Relaxed surfaces of CaLaCrTiO6 (Pc)

Miller indices refer to the conventional cell with roughly a = 5.5 Å, b = 5.6 Å, c = 9.5 Å, beta = 125.2°. A slab's termination, or an adsorbate's site, needn't be the most stable one. Unless it was free, the lattice is the bulk crystal's, which may come from another functional.

A (010) slab with N added as an adsorbate (4 Ca, 4 Cr, 4 La, 1 N, 24 O and 4 Ti atoms, net moment 3 μB), relaxed in r2SCAN with the first 28 atoms held:
41
Lattice="5.4429 0 0 -0.0007 7.7034 0 0 0 26.2527" pbc="T T F"
O 4.331 1.984 6.816
O 4.392 5.695 6.826
O 2.335 3.817 7.531
Ca 5.249 7.673 7.675
Ti 2.854 1.986 7.848
La 5.384 3.89 7.822
Cr 2.826 5.745 7.817
O 2.904 0.006 7.908
O 1.066 1.678 8.843
O 1.049 6.004 8.907
O 3.752 2.267 9.415
O 3.739 5.454 9.435
La 2.582 7.693 10.353
Cr 5.397 1.943 10.468
O 0.311 3.862 10.454
Ti 5.399 5.738 10.489
O 5.039 7.693 10.512
Ca 2.655 3.864 10.809
O 1.484 1.691 11.672
O 1.463 6.007 11.683
O 4.184 2.155 12.07
O 4.205 5.543 12.081
Ca 5.376 0.012 12.944
O 2.318 3.841 13.24
O 3.033 0.01 13.299
Ti 2.678 1.886 13.264
Cr 2.675 5.794 13.284
La 5.303 3.841 13.401
O 1.15 1.602 14.323
O 0.983 6.12 14.323
O 3.833 2.189 14.859
O 3.71 5.532 14.977
O 0.159 3.866 15.829
La 2.538 0.114 15.887
Ti 0.03 5.939 15.87
O 4.964 0.044 16.086
Ca 2.463 3.819 16.151
Cr 5.209 2.101 16.302
O 1.486 5.9 16.925
O 1.305 1.843 17.009
N 4.208 2.303 17.461

A (010) slab (4 Ca, 4 Cr, 4 La, 24 O and 4 Ti atoms), relaxed in r2SCAN with the first 28 atoms held:
40
Lattice="5.4429 0 0 -0.0007 7.7034 0 0 0 26.2527" pbc="T T F"
O 4.331 1.984 6.816
O 4.392 5.695 6.826
O 2.335 3.817 7.531
Ca 5.249 7.673 7.675
Ti 2.854 1.986 7.848
La 5.384 3.89 7.822
Cr 2.826 5.745 7.817
O 2.904 0.006 7.908
O 1.066 1.678 8.843
O 1.049 6.004 8.907
O 3.752 2.267 9.415
O 3.739 5.454 9.435
La 2.582 7.693 10.353
Cr 5.397 1.943 10.468
O 0.311 3.862 10.454
Ti 5.399 5.738 10.489
O 5.039 7.693 10.512
Ca 2.655 3.864 10.809
O 1.484 1.691 11.672
O 1.463 6.007 11.683
O 4.184 2.155 12.07
O 4.205 5.543 12.081
Ca 5.376 0.012 12.944
O 2.318 3.841 13.24
O 3.033 0.01 13.299
Ti 2.678 1.886 13.264
Cr 2.675 5.794 13.284
La 5.303 3.841 13.401
O 1.016 1.604 14.317
O 1.03 6.119 14.339
O 3.77 2.154 14.846
O 3.788 5.53 14.909
O 0.182 3.857 15.845
La 2.664 0.04 15.932
Cr 0.105 1.894 15.937
Ti 0.133 5.837 15.906
Ca 2.528 3.823 16.078
O 5.056 7.67 16.222
O 1.67 1.846 16.928
O 1.608 5.838 16.937
